Relaxed structures: P4/mmm PdHg(101) on Fm-3m Cu(100)

3 cells of PdHg(101) on 7 of Cu(100), with [1-1-1] along [01-3]; the film is strained by +3.0% and −1.9% in the plane and −0.4% along its normal. The learned potential PET-MAD placed the film on the substrate, for up to three pairs of terminations. DFT then relaxed up to 6 Å on each side of the interface, with the rest of the substrate held and the rest of the film rigid, and the same atoms of each slab alone.

The interface (49 Cu, 15 Hg and 15 Pd atoms), relaxed in r2SCAN+rVV10:
79
Lattice="2.5239 5.0479 0 -7.5718 2.5239 0 0 0 35.84" pbc="T T F"
Cu -5.048 2.523 6.815
Cu -2.524 2.523 6.815
Cu 0 2.523 6.815
Cu -5.048 5.047 6.815
Cu -2.524 5.047 6.815
Cu 0 5.047 6.815
Cu 2.524 5.047 6.815
Cu -1.263 1.261 8.533
Cu -6.311 3.785 8.533
Cu -3.787 3.784 8.533
Cu -1.263 3.784 8.533
Cu 1.261 3.785 8.533
Cu -3.787 6.308 8.533
Cu -1.263 6.308 8.533
Cu 0.001 0.001 10.311
Cu -5.047 2.525 10.311
Cu -2.523 2.525 10.311
Cu 0.001 2.525 10.311
Cu -5.047 5.049 10.311
Cu -2.523 5.049 10.311
Cu 0.001 5.049 10.311
Cu -3.786 1.262 12.065
Cu -1.262 1.262 12.065
Cu -6.31 3.786 12.065
Cu -3.786 3.786 12.065
Cu -1.262 3.786 12.065
Cu 1.262 3.786 12.065
Cu -3.786 6.31 12.065
Cu 0.001 0 13.839
Cu -5.051 2.526 13.842
Cu -2.522 2.519 13.841
Cu -0.005 2.518 13.843
Cu -5.051 5.049 13.837
Cu -2.527 5.046 13.835
Cu 0.002 5.045 13.836
Cu -1.257 1.24 15.632
Cu -6.319 3.796 15.629
Cu -3.793 3.79 15.612
Cu -1.267 3.785 15.61
Cu 1.257 3.783 15.618
Cu -3.786 6.309 15.61
Cu -1.259 6.299 15.609
Cu -2.528 2.526 17.342
Cu -5.039 2.513 17.36
Cu -0.041 2.521 17.406
Cu -0.011 5.018 17.393
Cu -5.054 5.069 17.378
Cu -2.535 5.052 17.398
Cu -5.013 7.559 17.407
Pd -3.552 6.368 19.439
Hg 1.193 3.745 19.506
Pd -1.657 3.756 19.467
Pd -0.187 1.239 19.642
Hg -3.072 1.286 19.6
Hg -4.607 3.797 19.619
Hg -2.301 5.253 21.838
Hg -6.468 2.731 21.886
Hg -0.603 2.751 21.914
Pd 0.657 5.243 21.915
Pd -5.247 5.272 21.92
Pd -3.552 2.721 21.958
Hg -2.299 1.746 24.239
Pd 0.646 1.746 24.239
Hg -3.981 4.27 24.239
Pd -1.036 4.27 24.239
Hg 1.908 4.27 24.239
Pd -2.719 6.794 24.239
Pd -1.026 0.773 26.575
Hg -5.682 3.285 26.558
Pd -2.708 3.297 26.575
Hg 0.207 3.285 26.558
Pd -4.391 5.821 26.575
Hg -1.476 5.809 26.558
Pd -4.419 2.297 28.806
Pd -6.102 4.821 28.806
Pd -0.213 4.821 28.806
Hg -1.506 2.286 29.074
Hg -3.189 4.81 29.074
Hg -4.872 7.334 29.074

The strained slab of P4/mmm PdHg(101) alone (15 Hg and 15 Pd atoms), relaxed in r2SCAN+rVV10:
30
Lattice="2.5239 5.0479 0 -7.5718 2.5239 0 0 0 23.04" pbc="T T F"
Hg -3.143 1.157 6.711
Hg -4.826 3.681 6.711
Hg 1.065 3.682 6.712
Pd -0.24 1.152 6.982
Pd -1.924 3.675 6.982
Pd -3.605 6.199 6.982
Hg -6.523 2.707 9.206
Pd -3.612 2.697 9.184
Hg -0.632 2.709 9.206
Pd -5.294 5.22 9.184
Hg -2.316 5.232 9.206
Pd 0.595 5.223 9.184
Hg -2.365 1.699 11.519
Pd 0.579 1.699 11.519
Hg -4.048 4.223 11.519
Pd -1.103 4.223 11.519
Hg 1.841 4.223 11.519
Pd -2.786 6.746 11.519
Hg -5.749 3.237 13.838
Hg 0.14 3.237 13.838
Hg -1.543 5.761 13.838
Pd -1.093 0.726 13.856
Pd -2.775 3.25 13.856
Pd -4.458 5.774 13.856
Pd -4.486 2.25 16.086
Pd -6.169 4.774 16.086
Pd -0.28 4.774 16.086
Hg -1.573 2.238 16.354
Hg -3.256 4.762 16.354
Hg -4.939 7.286 16.354
